Relaxed structures: R-3c Al2O3(0001) on P-3m1 CaMg2Sb2(0001)

1 cell of Al2O3(0001) on 1 of CaMg2Sb2(0001), with [2-1-10] along [11-20]; the film is strained by −2.1% and −2.1% in the plane and +1.1% along its normal. The learned potential PET-MAD placed the film on the substrate, for up to three pairs of terminations. DFT then relaxed up to 6 Å on each side of the interface, with the rest of the substrate held and the rest of the film rigid, and the same atoms of each slab alone.

The interface (16 Al, 3 Ca, 6 Mg, 24 O and 6 Sb atoms), relaxed in r2SCAN+rVV10:
55
Lattice="4.6518 0 0 -2.3259 4.0286 0 0 0 51.2" pbc="T T F"
Mg 2.323 1.347 6.638
Sb -0.001 2.689 7.233
Ca 0.004 0.002 9.189
Sb 2.326 1.343 11.016
Mg 0 2.686 11.943
Mg 2.326 1.343 13.921
Sb 0 2.686 14.849
Ca 0 0 16.701
Sb 2.326 1.343 18.554
Mg 0 2.686 19.481
Mg 2.326 1.343 21.459
Sb 0 2.686 22.38
Ca 0 0 24.221
Sb 2.324 1.344 25.948
Mg 0.004 2.689 27.387
Al 2.33 1.347 28.505
O 0.68 1.417 29.07
O -1.437 2.741 29.068
O 0.769 3.913 29.069
Al 0.004 0.004 29.974
Al 0.004 2.69 30.324
O 1.445 0.003 31.253
O -0.715 1.253 31.254
O 1.609 2.786 31.254
Al 2.33 1.347 32.128
Al 0.004 0.004 32.583
O 3.045 0.107 33.444
O 0.898 1.347 33.444
O 3.047 2.587 33.444
Al 0.005 2.69 34.308
Al 2.33 1.347 34.763
O -0.713 1.45 35.628
O 1.436 2.689 35.626
O -0.71 3.931 35.627
Al 0.004 0.004 36.489
Al 0.004 2.69 36.946
O 3.224 0.005 37.809
O 0.722 1.244 37.809
O -1.607 2.792 37.808
Al 2.33 1.347 38.673
Al 0.005 0.004 39.128
O 1.613 0.107 39.993
O 3.762 1.346 39.991
O 1.616 2.588 39.992
Al 0.005 2.69 40.858
Al 2.331 1.347 41.298
O 0.729 1.431 42.185
O -1.446 2.693 42.185
O 0.734 3.945 42.185
Al 0.004 0.004 43.195
Al 0.005 2.689 43.444
O -0.663 1.308 44.362
O 1.535 2.802 44.362
O -0.858 3.958 44.363
Al 2.331 1.347 44.598

The strained slab of R-3c Al2O3(0001) alone (16 Al and 24 O atoms), relaxed in r2SCAN+rVV10:
40
Lattice="4.6518 0 0 -2.3259 4.0286 0 0 0 28.8" pbc="T T F"
Al 2.33 1.348 6.539
O 0.671 1.386 6.752
O -1.459 2.765 6.752
O 0.801 3.921 6.752
Al 0.004 0.005 7.668
Al 0.004 2.691 7.918
O 1.456 0.002 8.929
O -0.719 1.264 8.93
O 1.602 2.778 8.93
Al 2.33 1.348 9.82
Al 0.005 0.005 10.259
O 3.045 0.108 11.126
O 0.899 1.348 11.127
O 3.048 2.588 11.127
Al 0.005 2.691 11.991
Al 2.331 1.348 12.446
O -0.713 1.451 13.311
O 1.436 2.69 13.309
O -0.71 3.932 13.31
Al 0.005 0.005 14.172
Al 0.004 2.691 14.629
O 3.224 0.005 15.492
O 0.722 1.245 15.492
O -1.607 2.793 15.491
Al 2.331 1.348 16.356
Al 0.005 0.005 16.81
O 1.613 0.108 17.676
O 3.762 1.347 17.674
O 1.616 2.589 17.675
Al 0.005 2.691 18.541
Al 2.331 1.347 18.981
O 0.729 1.432 19.868
O -1.446 2.693 19.868
O 0.734 3.946 19.867
Al 0.005 0.004 20.877
Al 0.005 2.69 21.127
O -0.663 1.308 22.045
O 1.535 2.803 22.045
O -0.858 3.959 22.046
Al 2.331 1.348 22.281
